Relaxed surfaces of ZrTaN (P4/nmm)

Miller indices refer to the conventional cell with roughly a = 3.3 Å, c = 7.9 Å. A slab's termination, or an adsorbate's site, needn't be the most stable one. Unless it was free, the lattice is the bulk crystal's, which may come from another functional.

A (001) slab with N2Zr2 beyond the crystal's formula (N4Ta2Zr4), relaxed in r2SCAN:
10
Lattice="3.3397 0 0 0 3.3397 0 0 0 25.0224" pbc="T T F"
N 2.505 2.505 7.456
Zr 0.835 0.835 7.578
N 0.835 0.835 9.634
Zr 2.505 2.505 9.805
Ta 0.835 0.835 11.799
Ta 2.505 2.505 13.223
Zr 0.835 0.835 15.217
N 2.505 2.505 15.388
Zr 2.505 2.505 17.444
N 0.835 0.835 17.566

A (001) slab with N2Zr4 beyond the crystal's formula (N6Ta4Zr8), relaxed in r2SCAN:
18
Lattice="3.3397 0 0 0 6.6794 0 0 0 25.0224" pbc="T T F"
N 2.505 5.847 7.414
Zr 0.835 0.693 7.577
Zr 0.835 4.317 7.575
N 0.835 4.183 9.647
N 0.835 0.825 9.655
Zr 2.505 2.504 9.822
Zr 2.505 5.845 9.798
Ta 0.835 0.835 11.79
Ta 0.835 4.173 11.785
Ta 2.505 2.504 13.232
Ta 2.505 5.846 13.237
Zr 0.835 0.836 15.201
Zr 0.835 4.174 15.224
N 2.505 2.515 15.367
N 2.505 5.836 15.376
Zr 2.505 2.646 17.446
Zr 2.505 5.702 17.448
N 0.835 4.173 17.609

A (001) slab with Ta2Zr2 beyond the crystal's formula (N2Ta4Zr4), relaxed in r2SCAN:
10
Lattice="3.3397 0 0 0 3.3397 0 0 0 28.3152" pbc="T T F"
Zr 2.505 2.505 7.753
Ta 0.835 0.835 9.466
Ta 2.505 2.505 10.944
N 2.505 2.505 13.046
Zr 0.835 0.835 13.057
N 0.835 0.835 15.269
Zr 2.505 2.505 15.258
Ta 0.835 0.835 17.371
Ta 2.505 2.505 18.85
Zr 0.835 0.835 20.563
